Relaxed structures from a DFT study of these cases:
- a regular Si-Si bond with added H near the interface of SiO2 on Si(001) (model 3)
- a regular Si-Si bond near the interface of SiO2 on Si(001) (model 3)

They can include metastable forms and reference structures, such as a clean host or a free molecule. Learned potentials proposed many of the starting structures, and made any amorphous part.

A periodic cell (H7O69Si133, charge -1), relaxed in r2SCAN:
209
Lattice="10.8886 0 0 0 10.8886 0 0.5359 0.1607 30.0152" pbc="T T T"
O 2.816 8.16 0.136
O 8.327 2.678 0.222
Si 4.401 4.093 0.625
Si 1.656 7.072 0.588
Si 3.93 9.287 0.611
Si 1.284 1.269 0.702
Si 7.457 7.355 0.739
Si 9.139 9.086 0.714
Si 7.247 1.546 0.755
Si 9.445 3.748 0.803
Si 2.816 5.384 1.835
Si 8.332 5.493 1.937
Si 0.09 8.185 1.941
Si 5.581 8.179 1.92
Si 2.826 10.893 1.95
Si 5.681 2.752 2.04
Si 8.296 10.82 2.075
Si 0.044 2.594 2.162
Si 4.228 6.73 3.243
Si 4.232 1.354 3.305
Si 1.494 4.055 3.309
Si 1.46 9.533 3.328
Si 6.998 4.135 3.378
Si 9.721 6.761 3.351
Si 6.846 9.532 3.389
Si 9.633 1.233 3.498
Si 2.859 8.117 4.617
Si 2.863 2.701 4.675
Si 8.299 2.702 4.741
Si 0.167 5.402 4.717
Si 5.566 5.432 4.7
Si 8.285 8.131 4.67
Si 5.537 10.895 4.743
Si 0.149 10.811 4.795
Si 1.529 6.776 6.049
Si 4.185 9.477 6.042
Si 1.511 1.334 6.071
Si 6.923 1.352 6.091
Si 9.69 4.036 6.079
Si 4.221 4.053 6.057
Si 6.939 6.78 6.059
Si 9.639 9.454 6.091
Si 0.148 2.674 7.444
Si 5.57 2.703 7.438
Si 2.872 5.413 7.428
Si 8.305 5.397 7.408
Si 0.138 8.102 7.42
Si 5.57 8.138 7.413
Si 2.846 10.838 7.418
Si 8.294 10.854 7.433
Si 4.211 1.317 8.762
Si 9.664 1.314 8.81
Si 1.517 4.032 8.787
Si 6.955 4.046 8.793
Si 9.677 6.734 8.774
Si 4.232 6.773 8.802
Si 1.486 9.477 8.782
Si 6.927 9.491 8.785
Si 2.881 2.67 10.145
Si 11.035 5.373 10.136
Si 8.304 8.098 10.106
Si 5.552 10.858 10.125
Si 8.297 2.679 10.173
Si 5.607 5.407 10.155
Si 2.85 8.132 10.157
Si 11.031 10.829 10.158
Si 1.532 1.299 11.505
Si 6.884 1.317 11.504
Si 4.253 4.03 11.505
Si 9.687 4.037 11.527
Si 1.509 6.718 11.499
Si 6.973 6.762 11.52
Si 9.655 9.436 11.475
Si 4.202 9.524 11.513
Si 11.073 2.658 12.843
Si 10.991 8.039 12.833
Si 5.583 8.154 12.815
Si 8.226 10.769 12.773
Si 5.563 2.684 12.927
Si 2.917 5.391 12.864
Si 8.335 5.399 12.905
Si 2.863 10.862 12.941
Si 9.617 1.236 14.023
Si 1.574 4.008 14.218
Si 4.296 6.79 14.199
Si 1.485 9.361 14.158
Si 6.915 9.456 14.236
Si 6.965 4.048 14.265
Si 9.665 6.76 14.322
Si 4.213 1.353 14.365
Si 10.873 10.667 15.359
Si 8.396 2.614 15.467
Si 11.124 5.373 15.571
Si 5.789 5.608 15.587
Si 2.907 8.117 15.562
Si 5.618 10.854 15.633
Si 8.203 8.076 15.661
Si 3.045 2.913 15.76
O 0.995 0.824 16.118
Si 10.086 3.638 16.726
Si 7.283 1.124 16.886
Si 4.229 4.559 16.869
Si 1.815 6.526 16.912
Si 4.148 9.56 16.924
Si 9.364 9.678 16.859
Si 0.77 1.988 17.218
O 2.298 2.551 17.23
Si 6.766 7.022 17.185
O 3.026 5.545 17.428
O 8.363 10.879 17.399
H 3.159 10.546 17.454
H 9.62 4.011 18.074
O 6.78 1.982 18.18
O 4.997 3.955 18.176
O 1.067 7.134 18.233
O 10.03 8.968 18.178
O 11.125 1.266 18.561
Si 5.597 8.756 18.589
H 7.082 8.93 18.839
Si 6.293 3.338 18.913
O 9.513 6.423 18.916
Si 10.589 7.642 18.932
O 7.512 4.412 19.004
Si 7.92 6.009 19.078
O 5.223 10.214 19.4
O 5.006 7.629 19.68
Si 10.837 1.288 20.141
O 5.805 2.943 20.397
O 10.96 8.136 20.437
O 9.243 1.249 20.493
O 0.615 2.644 20.7
O 7.691 6.365 20.679
O 0.59 10.806 20.736
O 3.218 3.135 21.007
Si 5.386 10.534 20.954
Si 4.658 7.712 21.25
O 6.912 10.97 21.291
O 4.421 0.864 21.366
Si 4.625 2.458 21.381
O 1.513 5.044 21.448
Si 10.807 9.463 21.351
O 3.112 7.258 21.472
Si 8.466 0.3 21.569
Si 1.724 3.422 21.571
O 9.223 9.752 21.58
O 4.933 9.218 21.801
O 5.583 6.716 22.136
Si 7.104 6.177 22.169
Si 2.338 6.129 22.323
O 7.117 4.625 22.677
O 0.638 9.223 22.769
O 5.12 2.842 22.871
O 8.626 0.996 23.021
O 1.507 2.875 23.077
O 3.448 5.276 23.143
O 7.922 7.034 23.29
O 1.38 6.804 23.43
Si 6.25 3.671 23.662
H 2.034 3.252 23.788
Si 0.706 8.162 23.971
Si 8.032 1.25 24.488
O 7.171 2.627 24.49
O 10.133 7.787 24.5
O 5.441 4.61 24.715
Si 3.93 5.181 24.668
Si 8.644 7.26 24.715
O 7.123 10.851 24.929
O 1.529 8.807 25.186
O 2.836 4.161 25.323
O 3.916 6.629 25.371
O 9.297 1.448 25.485
O 8.696 5.838 25.516
O 7.927 8.397 25.63
O 5.409 8.836 25.724
Si 6.852 9.574 25.9
H 2.929 10.731 26.023
O 0.756 2.684 26.122
Si 4.505 7.686 26.443
Si 2.202 9.534 26.456
Si 10.146 2.239 26.601
Si 2.038 3.554 26.589
O 9.356 3.618 26.951
Si 8.947 5.191 26.976
O 3.249 8.461 27.116
O 3.077 2.596 27.372
O 5.253 4.129 27.415
O 6.92 10.17 27.415
O 1.603 4.791 27.526
O 5.374 6.82 27.519
O 1.062 9.976 27.523
O 5.348 1.421 27.726
O 10.15 6.025 27.708
O 10.328 1.201 27.843
O 7.573 5.332 27.811
Si 4.544 2.792 28.016
Si 5.991 5.427 28.079
Si 6.137 0.213 28.479
Si 0.565 5.508 28.531
Si 10.997 10.781 28.547
O 9.898 9.748 29.156
O 1.373 6.695 29.274
H 7.702 7.276 29.322
O 5.089 10.166 29.289
O 7.197 0.915 29.468
O 4.423 3.075 29.606
O 10.924 4.403 29.58
H 2.357 2.378 29.741
O 5.743 5.341 29.688
O 0.934 0.348 29.857

A periodic cell (H7O69Si133, charge +1), relaxed in r2SCAN:
209
Lattice="10.8886 0 0 0 10.8886 0 0.5359 0.1607 30.0152" pbc="T T T"
O 8.346 2.722 0.243
O 2.846 8.205 0.153
Si 4.432 4.13 0.606
Si 1.692 7.114 0.604
Si 3.963 9.329 0.627
Si 1.315 1.294 0.696
Si 7.277 1.575 0.76
Si 9.46 3.788 0.836
Si 7.486 7.394 0.77
Si 9.175 9.117 0.75
Si 2.86 5.429 1.845
Si 5.612 8.228 1.946
Si 2.86 0.053 1.965
Si 5.706 2.793 2.039
Si 8.356 5.537 1.973
Si 0.129 8.226 1.971
Si 8.335 10.867 2.099
Si 0.076 2.625 2.17
Si 4.262 1.409 3.32
Si 1.525 4.101 3.313
Si 4.258 6.782 3.268
Si 7.012 4.182 3.397
Si 9.751 6.811 3.378
Si 1.493 9.589 3.351
Si 6.878 9.586 3.411
Si 9.668 1.288 3.529
Si 2.894 8.179 4.642
Si 2.896 2.762 4.689
Si 0.205 5.455 4.732
Si 5.598 5.492 4.731
Si 8.32 8.191 4.695
Si 5.571 0.07 4.762
Si 8.329 2.767 4.764
Si 0.192 10.872 4.828
Si 1.56 1.403 6.106
Si 6.953 1.419 6.114
Si 4.245 4.116 6.081
Si 9.721 4.11 6.103
Si 1.558 6.84 6.067
Si 6.973 6.849 6.092
Si 4.221 9.547 6.069
Si 9.67 9.522 6.115
Si 2.9 5.484 7.449
Si 8.348 5.48 7.448
Si 0.175 8.177 7.441
Si 5.609 8.22 7.446
Si 8.327 0.04 7.456
Si 0.183 2.749 7.463
Si 5.604 2.775 7.465
Si 2.909 10.92 7.466
Si 4.28 1.4 8.835
Si 9.698 1.394 8.826
Si 1.54 4.112 8.813
Si 6.986 4.12 8.816
Si 9.71 6.837 8.818
Si 4.26 6.85 8.815
Si 1.519 9.561 8.799
Si 6.962 9.584 8.827
Si 5.65 0.074 10.228
Si 2.908 2.758 10.176
Si 8.336 2.755 10.195
Si 5.638 5.492 10.165
Si 11.067 5.467 10.167
Si 2.885 8.221 10.164
Si 8.339 8.215 10.16
Si 11.062 10.916 10.175
Si 1.548 1.383 11.528
Si 4.287 4.122 11.519
Si 9.685 4.138 11.539
Si 1.546 6.821 11.515
Si 6.992 6.856 11.53
Si 4.235 9.605 11.527
Si 9.696 9.567 11.539
Si 7.026 1.421 11.647
Si 11.111 2.795 12.842
Si 11.01 8.134 12.843
Si 5.625 8.255 12.832
Si 2.972 5.515 12.868
Si 8.326 5.492 12.924
Si 2.899 10.953 12.943
Si 5.604 2.802 12.959
Si 8.42 10.903 13.017
Si 1.532 9.432 14.146
Si 1.599 4.146 14.178
Si 4.32 6.917 14.228
Si 4.256 1.431 14.341
Si 9.699 1.606 14.271
Si 6.903 4.236 14.33
Si 9.668 6.849 14.305
Si 6.934 9.546 14.282
Si 11.126 5.482 15.533
O 10.769 1.064 15.643
Si 8.268 2.85 15.614
Si 2.886 8.17 15.586
Si 2.945 2.886 15.664
Si 5.649 5.696 15.714
Si 8.184 8.109 15.663
Si 5.612 10.923 15.665
Si 0.371 10.288 15.928
O 1.986 2.11 16.797
Si 9.978 3.914 16.794
Si 7.269 1.155 16.93
Si 4.088 4.508 16.917
Si 1.769 6.571 16.931
Si 4.1 9.641 16.929
Si 0.386 2.055 17.018
Si 9.306 9.584 16.998
H 1.389 10.476 16.98
Si 6.879 7.025 17.289
O 8.396 10.912 17.329
O 2.894 5.504 17.492
H 3.266 10.604 17.697
O 4.945 3.876 18.148
H 9.76 4.217 18.211
O 0.97 7.239 18.183
O 10.892 1.218 18.347
O 6.742 1.917 18.271
Si 5.431 8.503 18.424
O 9.74 8.871 18.401
Si 6.259 3.325 18.917
O 7.497 4.381 18.921
Si 10.531 7.596 19.038
O 9.53 6.317 19.052
Si 7.938 5.939 19.177
O 6.048 9.774 19.283
O 4.777 7.483 19.538
Si 10.817 1.218 19.984
O 0.677 2.564 20.448
O 5.797 3.071 20.42
O 9.267 1.198 20.485
O 11.014 8.066 20.501
O 0.624 10.737 20.532
O 7.631 6.266 20.74
O 4.632 0.737 20.752
Si 5.646 10.367 20.753
O 3.21 2.907 21.005
Si 4.533 7.63 21.146
Si 4.665 2.28 21.256
O 1.54 4.931 21.32
Si 10.914 9.451 21.344
O 2.996 7.226 21.424
O 7.007 10.893 21.421
Si 1.706 3.305 21.461
O 4.9 9.162 21.547
Si 8.571 0.271 21.64
O 9.343 9.738 21.626
O 5.459 6.643 22.018
Si 6.951 6.061 22.207
Si 2.259 6.048 22.259
O 6.925 4.497 22.641
O 0.803 9.242 22.737
O 5.151 2.457 22.789
O 1.331 2.768 22.935
O 8.744 0.993 23.064
O 3.38 5.223 23.081
O 1.256 6.716 23.326
O 7.683 6.913 23.37
Si 6.14 3.451 23.614
H 1.743 3.154 23.715
Si 0.636 8.103 23.884
O 9.973 7.832 24.162
Si 8.074 1.202 24.518
O 7.152 2.534 24.471
O 5.26 4.336 24.64
Si 3.85 5.114 24.616
Si 8.589 7.22 24.679
O 7.193 10.773 24.905
O 1.34 8.601 25.233
O 2.678 4.215 25.285
O 4.011 6.575 25.277
O 9.292 1.447 25.549
O 8.821 5.828 25.49
O 7.937 8.333 25.668
O 5.424 8.822 25.705
H 2.803 10.587 25.796
Si 6.876 9.535 25.914
O 0.751 2.674 26.165
Si 4.513 7.652 26.385
Si 2.119 9.432 26.385
Si 2.028 3.561 26.609
Si 10.145 2.243 26.661
O 9.366 3.63 27.001
Si 9.001 5.216 26.981
O 3.218 8.395 27.017
O 3.142 2.624 27.309
O 5.33 4.141 27.396
O 6.934 10.17 27.412
O 5.362 6.821 27.498
O 1.071 9.967 27.503
O 1.641 4.772 27.597
O 5.393 1.442 27.734
O 10.204 6.046 27.712
O 7.611 5.421 27.773
O 10.343 1.202 27.895
Si 4.591 2.82 27.994
Si 6.03 5.455 28.063
Si 6.175 0.229 28.484
Si 0.601 5.537 28.564
Si 11.038 10.774 28.559
O 9.943 9.751 29.19
O 1.41 6.733 29.294
O 5.124 10.196 29.304
H 7.735 7.313 29.353
O 7.242 0.925 29.476
O 4.436 3.126 29.582
O 10.939 4.463 29.629
H 2.374 2.414 29.736
O 5.791 5.369 29.675
O 1.012 0.339 29.849

A periodic cell (H7O69Si133, charge -1), relaxed in r2SCAN:
209
Lattice="10.8886 0 0 0 10.8886 0 0.5359 0.1607 30.0152" pbc="T T T"
O 2.812 8.203 0.137
O 8.318 2.716 0.232
Si 4.401 4.118 0.623
Si 1.658 7.112 0.598
Si 3.932 9.325 0.618
Si 1.288 1.298 0.707
Si 9.143 9.111 0.738
Si 7.247 1.574 0.763
Si 9.431 3.785 0.825
Si 7.454 7.39 0.761
Si 2.819 5.421 1.839
Si 5.577 8.221 1.935
Si 2.832 0.046 1.962
Si 5.676 2.783 2.048
Si 8.324 5.531 1.963
Si 0.093 8.218 1.963
Si 8.298 10.857 2.087
Si 0.042 2.627 2.167
Si 4.227 1.399 3.324
Si 1.488 4.097 3.315
Si 4.221 6.774 3.257
Si 1.457 9.581 3.342
Si 6.983 4.176 3.395
Si 9.715 6.803 3.373
Si 6.84 9.578 3.403
Si 9.627 1.279 3.513
Si 2.853 8.165 4.632
Si 2.855 2.752 4.69
Si 0.163 5.445 4.733
Si 5.557 5.481 4.721
Si 8.279 8.181 4.688
Si 5.533 0.054 4.761
Si 8.291 2.751 4.758
Si 0.142 10.861 4.811
Si 1.499 1.39 6.088
Si 6.913 1.407 6.111
Si 4.208 4.108 6.077
Si 9.68 4.09 6.098
Si 1.52 6.828 6.064
Si 6.929 6.837 6.082
Si 4.174 9.531 6.06
Si 9.629 9.51 6.109
Si 2.86 5.471 7.449
Si 8.298 5.457 7.431
Si 5.559 8.201 7.437
Si 11.018 8.158 7.436
Si 2.835 10.898 7.435
Si 0.137 2.731 7.466
Si 5.559 2.76 7.459
Si 8.286 10.914 7.454
Si 4.192 1.381 8.786
Si 9.65 1.377 8.835
Si 1.503 4.096 8.811
Si 6.945 4.106 8.814
Si 4.218 6.835 8.824
Si 9.671 6.797 8.799
Si 1.469 9.54 8.799
Si 6.909 9.565 8.81
Si 8.294 8.173 10.12
Si 5.543 0.058 10.157
Si 2.863 2.736 10.174
Si 8.286 2.748 10.202
Si 11.021 5.43 10.169
Si 5.594 5.468 10.173
Si 2.836 8.201 10.175
Si 11.019 10.894 10.18
Si 1.498 1.382 11.534
Si 4.24 4.101 11.536
Si 1.495 6.791 11.521
Si 6.966 6.83 11.525
Si 9.613 9.531 11.495
Si 4.184 9.604 11.526
Si 6.878 1.404 11.554
Si 9.685 4.083 11.57
Si 10.956 8.125 12.824
Si 5.583 8.232 12.807
Si 8.256 10.907 12.832
Si 11.003 2.664 12.915
Si 2.904 5.462 12.893
Si 8.321 5.467 12.92
Si 5.562 2.789 12.986
Si 2.844 10.949 12.95
Si 1.471 9.421 14.119
Si 9.72 1.159 14.207
Si 1.546 4.055 14.212
Si 4.319 6.875 14.205
Si 6.907 9.549 14.213
Si 6.993 4.146 14.348
Si 9.664 6.823 14.317
Si 4.2 1.431 14.391
Si 8.43 2.647 15.474
Si 2.872 8.181 15.501
Si 11.109 5.427 15.568
Si 8.26 8.224 15.623
Si 5.619 10.918 15.643
Si 5.786 5.738 15.653
Si 3.032 3.004 15.767
Si 0.378 10.435 15.873
O 1.011 1.065 16.015
Si 10.071 3.717 16.763
Si 7.282 1.187 16.894
Si 4.201 4.662 16.873
Si 1.788 6.611 16.873
Si 4.061 9.648 16.865
H 1.255 9.751 16.93
Si 9.363 9.747 16.964
Si 0.789 2.11 17.227
Si 6.942 7.121 17.239
O 2.316 2.687 17.275
O 3.004 5.653 17.434
O 8.337 10.94 17.452
H 3.237 10.632 17.619
H 9.638 4.106 18.113
O 6.71 2.016 18.19
O 4.977 4.045 18.173
O 1.018 7.249 18.167
O 9.786 8.931 18.347
Si 5.411 8.53 18.363
O 11.169 1.253 18.517
Si 6.277 3.41 18.877
O 7.526 4.449 18.939
O 9.576 6.364 19.011
Si 10.571 7.655 18.969
Si 7.982 6.009 19.127
O 6.014 9.801 19.25
O 4.78 7.512 19.511
Si 10.893 1.224 20.1
O 5.822 3.099 20.385
O 9.306 1.155 20.481
O 11.046 8.091 20.462
O 0.638 2.577 20.691
O 7.688 6.338 20.715
Si 5.65 10.38 20.719
O 0.678 10.753 20.698
O 4.654 0.763 20.762
O 3.233 2.925 21.025
Si 4.554 7.653 21.11
Si 4.702 2.314 21.227
O 1.574 4.943 21.391
Si 10.927 9.421 21.369
O 7.023 10.877 21.397
O 3.025 7.245 21.451
O 4.91 9.182 21.536
Si 8.588 0.234 21.614
Si 1.759 3.323 21.567
O 9.349 9.695 21.644
O 5.489 6.666 21.981
Si 6.99 6.105 22.156
Si 2.317 6.062 22.292
O 6.972 4.543 22.62
O 5.199 2.499 22.765
O 0.787 9.178 22.778
O 8.758 0.957 23.047
O 1.498 2.826 23.082
O 3.457 5.239 23.099
O 1.336 6.693 23.407
O 7.692 6.951 23.355
Si 6.194 3.486 23.581
H 1.963 3.248 23.812
Si 0.658 8.06 23.932
O 10.01 7.74 24.229
O 7.208 2.559 24.434
Si 8.094 1.206 24.488
O 5.328 4.349 24.648
Si 3.915 5.119 24.631
Si 8.575 7.211 24.682
O 7.189 10.8 24.911
O 2.741 4.219 25.309
O 4.051 6.576 25.306
O 1.341 8.596 25.28
O 9.316 1.436 25.524
O 8.726 5.81 25.503
O 7.951 8.357 25.656
O 5.435 8.833 25.715
H 2.815 10.582 25.822
Si 6.885 9.553 25.91
O 0.757 2.695 26.157
Si 4.54 7.66 26.407
Si 2.133 9.427 26.416
Si 10.155 2.238 26.64
Si 2.036 3.572 26.609
O 9.354 3.613 26.982
Si 8.971 5.193 26.98
O 3.241 8.395 27.041
O 3.124 2.618 27.323
O 5.299 4.149 27.406
O 6.934 10.178 27.413
O 5.395 6.831 27.517
O 1.093 9.965 27.537
O 1.637 4.784 27.591
O 5.378 1.442 27.722
O 10.189 6.034 27.676
O 7.605 5.372 27.818
O 10.353 1.196 27.872
Si 4.576 2.817 28.002
Si 6.021 5.446 28.088
Si 6.155 0.228 28.481
Si 0.578 5.534 28.551
Si 11.028 10.772 28.566
O 9.92 9.749 29.173
O 1.373 6.737 29.281
H 7.705 7.314 29.341
O 5.097 10.19 29.286
O 7.213 0.931 29.472
O 4.424 3.111 29.588
O 10.902 4.455 29.602
H 2.345 2.404 29.731
O 5.761 5.36 29.692
O 0.97 0.344 29.868

A periodic cell (H7O69Si133, net moment 1 μB), relaxed in r2SCAN:
209
Lattice="10.8886 0 0 0 10.8886 0 0.5359 0.1607 30.0152" pbc="T T T"
O 2.811 8.231 0.131
O 8.306 2.745 0.23
Si 4.376 4.11 0.613
Si 1.666 7.136 0.594
Si 3.932 9.351 0.605
Si 1.273 1.295 0.671
Si 7.437 7.405 0.75
Si 9.137 9.104 0.725
Si 7.245 1.593 0.755
Si 9.415 3.805 0.846
Si 2.812 5.437 1.823
Si 2.824 0.071 1.94
Si 5.568 8.244 1.92
Si 5.654 2.783 2.031
Si 8.298 5.551 1.956
Si 0.085 8.23 1.952
Si 0.041 2.633 2.147
Si 8.301 10.87 2.059
Si 4.205 6.799 3.231
Si 4.21 1.416 3.309
Si 1.472 4.12 3.288
Si 1.441 9.608 3.314
Si 6.951 4.197 3.367
Si 9.698 6.823 3.354
Si 6.831 9.608 3.375
Si 9.618 1.294 3.488
Si 2.836 8.193 4.598
Si 5.52 0.078 4.735
Si 2.84 2.781 4.66
Si 8.274 2.775 4.716
Si 0.147 5.468 4.705
Si 5.536 5.51 4.689
Si 8.266 8.212 4.656
Si 0.131 10.884 4.786
Si 4.187 4.143 6.042
Si 1.499 6.861 6.027
Si 6.907 6.872 6.034
Si 4.155 9.559 6.023
Si 1.482 1.423 6.051
Si 6.897 1.441 6.074
Si 9.656 4.118 6.057
Si 9.611 9.541 6.077
Si 2.818 0.045 7.391
Si 8.267 0.062 7.412
Si 5.544 2.801 7.414
Si 11.005 2.765 7.421
Si 2.841 5.509 7.408
Si 8.271 5.495 7.373
Si 5.54 8.232 7.391
Si 10.999 8.193 7.397
Si 4.172 1.426 8.73
Si 9.633 6.837 8.739
Si 9.629 1.418 8.786
Si 1.477 4.136 8.758
Si 6.918 4.162 8.761
Si 4.198 6.877 8.777
Si 1.449 9.583 8.752
Si 6.883 9.603 8.758
Si 5.515 0.097 10.096
Si 2.843 2.781 10.113
Si 8.266 2.806 10.132
Si 5.569 5.519 10.13
Si 10.986 5.48 10.094
Si 2.82 8.249 10.12
Si 8.261 8.212 10.065
Si 10.997 10.939 10.131
Si 1.454 6.841 11.432
Si 9.593 9.562 11.432
Si 1.493 1.419 11.475
Si 6.838 1.477 11.458
Si 4.205 4.149 11.476
Si 9.654 4.149 11.499
Si 6.932 6.889 11.483
Si 4.158 9.657 11.477
Si 8.181 10.941 12.711
Si 11.037 2.772 12.823
Si 2.832 5.509 12.798
Si 10.945 8.164 12.762
Si 5.55 8.3 12.769
Si 2.825 0.108 12.914
Si 5.523 2.825 12.912
Si 8.299 5.527 12.857
Si 9.567 1.368 14.007
Si 4.188 6.949 14.083
Si 1.396 9.51 14.089
Si 1.533 4.127 14.195
Si 6.938 4.203 14.238
Si 6.857 9.662 14.168
Si 9.658 6.869 14.251
Si 4.173 1.492 14.351
Si 10.847 10.825 15.357
Si 8.36 2.753 15.452
Si 5.665 5.779 15.464
Si 2.788 8.24 15.46
Si 8.282 8.347 15.482
Si 11.068 5.467 15.553
Si 5.572 0.122 15.655
Si 3.021 3.057 15.745
O 1.007 1.002 16.035
Si 10.051 3.734 16.752
Si 4.202 4.717 16.848
Si 1.761 6.643 16.846
Si 6.794 7.258 16.829
Si 3.992 9.694 16.823
Si 7.265 1.288 16.907
Si 9.365 9.847 16.892
Si 0.775 2.088 17.217
O 2.29 2.688 17.226
O 8.329 0.133 17.417
O 2.991 5.701 17.389
H 3.07 10.601 17.568
H 9.55 4.133 18.081
O 5.021 4.157 18.143
O 1.026 7.292 18.147
O 6.837 2.226 18.184
O 9.914 9.044 18.218
Si 5.396 8.546 18.255
O 11.195 1.241 18.52
Si 6.317 3.583 18.913
O 7.472 4.732 19.041
Si 10.605 7.766 18.954
O 9.571 6.511 19.08
O 6.065 9.799 19.111
O 4.781 7.528 19.392
H 7.248 7.23 19.494
Si 8.127 6.081 19.697
Si 10.962 1.3 20.117
O 5.845 3.166 20.392
O 11.107 8.244 20.417
O 9.382 1.259 20.507
O 4.729 0.748 20.628
O 0.724 2.684 20.597
Si 5.747 10.377 20.601
O 0.754 10.865 20.78
O 3.295 2.884 21.043
Si 4.733 7.617 21.016
Si 4.766 2.271 21.198
O 7.107 10.93 21.239
O 1.735 4.994 21.349
O 8.27 5.882 21.304
O 5.113 9.139 21.445
Si 10.985 9.516 21.406
Si 1.834 3.372 21.538
O 3.222 7.256 21.465
Si 8.632 0.321 21.603
O 5.764 6.577 21.703
O 9.405 9.789 21.657
Si 2.459 6.096 22.283
Si 7.088 5.967 22.411
O 5.266 2.318 22.741
O 0.797 9.19 22.818
O 6.841 4.471 22.95
O 8.695 1.039 23.042
O 1.485 2.884 23.035
O 3.586 5.272 23.112
O 1.433 6.723 23.356
O 7.516 6.944 23.629
Si 6.078 3.294 23.746
H 1.804 3.36 23.809
Si 0.656 8.019 23.924
O 10 7.629 24.143
Si 8.101 1.14 24.534
O 7.099 2.404 24.619
Si 3.864 5.053 24.678
O 5.068 3.999 24.79
Si 8.611 7.167 24.799
O 7.309 10.654 24.9
O 2.525 4.352 25.275
O 1.272 8.511 25.322
O 4.181 6.476 25.358
O 9.346 1.408 25.529
O 8.795 5.739 25.553
O 5.544 8.748 25.733
H 2.783 10.505 25.739
O 8.1 8.313 25.836
Si 6.978 9.482 25.971
O 0.75 2.676 26.194
Si 4.609 7.613 26.43
Si 2.135 9.365 26.396
Si 2.013 3.588 26.607
Si 10.158 2.198 26.673
Si 9.013 5.148 27.04
O 3.28 8.355 26.988
O 9.353 3.559 27.057
O 3.2 2.667 27.189
O 5.389 4.167 27.434
O 6.958 10.191 27.432
O 5.438 6.842 27.598
O 1.148 9.931 27.554
O 5.391 1.458 27.716
O 1.677 4.731 27.685
O 10.24 6.005 27.687
O 10.366 1.139 27.885
O 7.665 5.389 27.888
Si 4.604 2.847 27.964
Si 6.079 5.456 28.146
Si 6.16 0.246 28.477
Si 0.612 5.533 28.588
Si 11.05 10.718 28.567
O 9.934 9.693 29.152
O 1.395 6.765 29.273
H 7.686 7.347 29.329
O 5.094 10.213 29.275
O 7.216 0.948 29.469
O 4.37 3.145 29.546
H 2.298 2.365 29.643
O 10.916 4.494 29.662
O 5.797 5.351 29.743
O 0.957 0.295 29.893
